Relaxed surfaces of YPt4B (P6/mmm)

Miller indices refer to the conventional cell with roughly a = 5.5 Å, c = 7.4 Å. A slab's termination, or an adsorbate's site, needn't be the most stable one. Unless it was free, the lattice is the bulk crystal's, which may come from another functional.

A (0001) slab (4 B, 16 Pt and 4 Y atoms), relaxed in r2SCAN with the first 9 atoms held:
24
Lattice="5.401 0 0 -2.7005 4.6774 0 0 0 28.3062" pbc="T T F"
Y 0 0 13.003
Pt 2.701 1.559 13.003
Pt 0 3.118 13.003
Pt 2.701 0 15.303
Pt -1.35 2.339 15.303
Pt 1.35 2.339 15.303
Y 0 0 16.829
B 2.701 1.559 16.829
B 0 3.118 16.829
Pt 2.701 0 7.664
Pt -1.35 2.339 7.664
Pt 1.35 2.339 7.664
Y 0 0 9.048
B 2.701 1.559 9.163
B 0 3.118 9.163
Pt 2.701 0 10.722
Pt -1.35 2.339 10.722
Pt 1.35 2.339 10.722
Pt 2.701 0 18.361
Pt -1.35 2.339 18.361
Pt 1.35 2.339 18.361
Y 0 0 20.456
Pt 2.701 1.559 20.677
Pt 0 3.118 20.677

A (10-11) slab (12 B, 48 Pt and 12 Y atoms), relaxed in r2SCAN:
72
Lattice="5.401 0 0 0 17.9393 0 0 0 27.2733" pbc="T T F"
Y 0 17.605 8.184
B 2.701 4.153 8.262
B 0 13.307 8.352
Pt 1.317 5.702 8.495
Pt 4.084 5.702 8.495
Pt 1.409 14.84 8.6
Pt 3.992 14.84 8.6
Pt 2.701 2.185 8.721
Pt 0 11.319 8.783
Pt 2.701 17.194 8.876
Y 0 3.372 9.515
Y 2.701 12.282 9.492
Pt 0 7.792 9.574
Pt 2.701 7.55 9.999
Pt 2.701 4.697 10.526
Pt 0 13.616 10.519
Pt 0 16.306 10.531
Pt 1.357 0.818 10.757
Pt 4.044 0.818 10.757
B 2.701 2.54 10.831
Pt 1.348 9.813 10.82
Pt 4.053 9.813 10.82
B 0 11.475 10.896
Y 2.701 15.431 11.594
Y 0 6.355 11.877
B 0 1.653 12.215
Pt 1.352 3.325 12.387
Pt 4.049 3.325 12.387
B 2.701 10.595 12.365
Pt 1.355 12.29 12.423
Pt 4.046 12.29 12.423
Pt 2.701 8.448 12.771
Pt 0 17.554 12.893
Pt 0 14.744 12.983
Pt 2.701 5.655 13.108
Y 2.701 0.826 13.637
Y 0 9.796 13.637
Pt 2.701 13.936 14.166
Pt 0 4.848 14.29
Pt 0 2.038 14.381
Pt 2.701 11.143 14.502
Pt 1.355 7.301 14.85
Pt 4.046 7.301 14.85
B 2.701 8.997 14.908
Pt 1.352 16.266 14.886
Pt 4.049 16.266 14.886
B 0 -0.001 15.059
Y 0 13.236 15.396
Y 2.701 4.16 15.679
B 0 8.116 16.378
B 2.701 17.051 16.443
Pt 1.357 0.834 16.516
Pt 4.044 0.834 16.516
Pt 1.348 9.778 16.453
Pt 4.053 9.778 16.453
Pt 0 3.285 16.742
Pt 2.701 14.895 16.748
Pt 0 5.975 16.754
Pt 2.701 12.042 17.274
Pt 0 11.799 17.699
Y 2.701 7.31 17.781
Y 0 16.219 17.758
Pt 2.701 2.397 18.397
Pt 0 8.272 18.49
Pt 2.701 17.407 18.552
Pt 1.409 4.752 18.673
Pt 3.992 4.752 18.673
Pt 1.317 13.889 18.779
Pt 4.084 13.889 18.779
B 0 6.284 18.922
B 2.701 15.439 19.011
Y 0 1.987 19.089

A (10-12) slab (8 B, 32 Pt and 8 Y atoms), relaxed in r2SCAN:
48
Lattice="5.401 0 0 0 12.0867 0 0 0 26.5476" pbc="T T F"
Pt 2.701 1.757 7.743
B 2.701 3.783 7.969
Pt 0 9.407 8.101
Y 0 2.478 8.709
Pt 1.289 5.153 8.666
Pt 4.112 5.153 8.666
Pt 1.354 11.684 9.038
Pt 4.047 11.684 9.038
Y 2.701 8.282 9.137
B 2.701 1.137 9.727
Pt 0 7.267 9.723
Pt 2.701 3.448 10.134
B 0 0.061 10.672
Pt 0 9.982 10.678
Pt 2.701 6.011 10.909
Pt 1.347 1.582 11.418
Pt 4.054 1.582 11.418
Y 0 4.825 11.749
Y 2.701 10.941 11.753
Pt 1.345 8.096 12.104
Pt 4.056 8.096 12.104
B 0 9.68 12.803
Pt 2.701 3.555 12.899
Pt 0 11.857 12.902
Pt 0 2.517 13.649
Pt 2.701 6.302 13.646
B 2.701 8.479 13.745
Pt 1.356 10.064 14.444
Pt 4.045 10.064 14.444
Y 2.701 1.247 14.799
Y 0 7.218 14.795
Pt 1.354 4.49 15.13
Pt 4.048 4.49 15.13
Pt 0 0.062 15.639
B 2.701 6.011 15.876
Pt 2.701 8.177 15.869
Pt 0 2.624 16.414
B 0 4.935 16.82
Pt 2.701 10.892 16.824
Y 0 9.878 17.411
Pt 1.347 6.475 17.51
Pt 4.054 6.475 17.51
Y 2.701 3.594 17.839
Pt 1.411 0.919 17.881
Pt 3.99 0.919 17.881
Pt 2.701 8.752 18.446
B 0 2.289 18.579
Pt 0 4.315 18.804
